Relaxed structures: Al0.1875Ga0.8125As/In0.125Al0.125Ga0.75As0.8125Sb0.1875 on GaAs(001)

Each layer is strained to the substrate's lattice, and an alloy is one quasirandom cell.

Bulk In0.125Al0.125Ga0.75As0.8125Sb0.1875, strained in its (001) plane (2 Al, 13 As, 12 Ga, 2 In and 3 Sb atoms), relaxed in r2SCAN+rVV10:
32
Lattice="7.9917 0 0 0 7.9917 0 0 0 11.8532" pbc="T T T"
Ga 3.949 3.993 0.657
Al 0.111 4.075 0.748
Ga 4.008 0.003 0.75
In 7.976 7.933 0.859
As 2.054 4.039 2.221
Sb 5.985 4.006 2.242
As 2.126 7.967 2.313
As 5.864 7.96 2.34
Ga 2.098 2.021 3.647
Ga 5.875 1.923 3.733
Al 2.032 5.986 3.755
Ga 5.961 6.046 3.843
As 3.981 2 5.212
Sb 7.989 1.988 5.18
As 0.017 6.01 5.223
As 3.976 5.993 5.237
Ga 4.007 3.999 6.629
Ga 4 7.989 6.636
Ga 7.964 4.063 6.722
Ga 7.987 7.93 6.741
As 2.033 3.937 8.044
As 2.037 0.051 8.055
As 5.941 4.025 8.132
As 5.956 7.962 8.142
Ga 2.106 1.987 9.497
Ga 5.893 2.003 9.53
In 2.023 5.995 9.609
Ga 5.941 5.984 9.626
Sb 0.022 2.054 10.995
As 3.982 1.978 11.078
As 7.901 5.932 11.082
As 4.063 6.018 11.175

A superlattice of the two layers (8 Al, 43 As, 37 Ga, 3 In and 5 Sb atoms), relaxed in r2SCAN:
96
Lattice="7.9917 0 0 0 7.9917 0 0 0 34.7482" pbc="T T T"
Ga 3.961 0.004 0.699
Ga 3.99 3.998 0.704
Ga 0.003 4.09 0.718
Al 0.025 7.884 0.768
As 2.002 4.017 2.135
As 5.987 4.014 2.12
As 5.974 7.979 2.112
As 2.01 7.971 2.169
Ga 1.992 2.007 3.539
Ga 5.997 1.999 3.522
Ga 2.019 5.985 3.583
Ga 5.969 5.997 3.552
As 3.999 2.002 4.947
As 7.987 1.999 4.953
As 4.002 5.99 4.996
As 7.983 5.993 4.956
Ga 3.997 0.01 6.381
Al 7.99 0 6.361
Ga 3.999 3.985 6.387
Al 7.989 3.996 6.365
As 1.99 0.003 7.783
As 6.002 0.003 7.784
As 1.993 3.993 7.787
As 6 3.992 7.787
Ga 1.997 1.996 9.204
Ga 5.998 1.999 9.2
Ga 1.999 5.995 9.201
Ga 5.996 5.993 9.196
As 4.002 1.99 10.604
As 7.989 1.998 10.62
As 4.002 6 10.606
As 7.989 5.992 10.621
Ga 4.012 0.001 12.028
Al 7.982 0.002 12.028
Ga 0.001 3.992 12.039
Ga 4 3.993 11.997
As 2.002 0.003 13.41
As 2.024 3.99 13.423
As 5.974 3.99 13.435
As 5.997 0.002 13.465
Ga 2.029 1.985 14.831
Ga 2.014 6.003 14.813
Ga 5.973 2.011 14.879
Ga 5.982 5.977 14.86
As 0.028 2.061 16.216
As 0.028 5.928 16.213
As 3.979 1.976 16.321
As 3.973 6.01 16.268
Al 0.126 3.992 17.669
Ga 3.917 4.021 17.675
In 0.009 0 17.785
Ga 3.987 7.958 17.759
As 2.019 4.021 19.21
Sb 6.004 4.023 19.182
As 2.106 7.97 19.303
As 5.888 7.95 19.283
Ga 2.101 2.017 20.636
Ga 5.873 1.928 20.665
Al 2.009 5.979 20.72
Ga 5.992 6.048 20.798
Sb 7.975 1.988 22.137
As 3.996 2 22.17
As 0.02 6.008 22.202
As 3.983 5.992 22.167
Ga 4.011 4.006 23.576
Ga 4.004 7.982 23.581
Ga 7.961 4.058 23.684
Ga 7.984 7.934 23.7
As 2.039 0.051 25.003
As 2.036 3.941 24.994
As 5.938 4.028 25.087
As 5.953 7.959 25.094
Ga 2.107 1.989 26.443
Ga 5.887 2.003 26.473
In 2.018 5.998 26.565
Ga 5.943 5.986 26.579
Sb 0.018 2.059 27.938
As 3.983 1.98 28.02
As 7.895 5.938 28.04
As 4.066 6.019 28.123
Ga 4.013 0.008 29.544
Ga 3.954 3.991 29.451
Al 0.101 4.076 29.55
In 7.968 7.944 29.667
As 2.057 4.043 31.001
Sb 5.977 3.998 31.051
As 2.133 7.973 31.099
As 5.856 7.976 31.151
Ga 2.1 2.031 32.424
Al 2.046 5.987 32.527
Ga 5.875 1.929 32.57
Ga 5.94 6.049 32.634
Sb 0.03 1.979 33.979
As 3.95 2.007 34.024
As 0.025 6.016 33.959
As 3.962 5.993 34.047
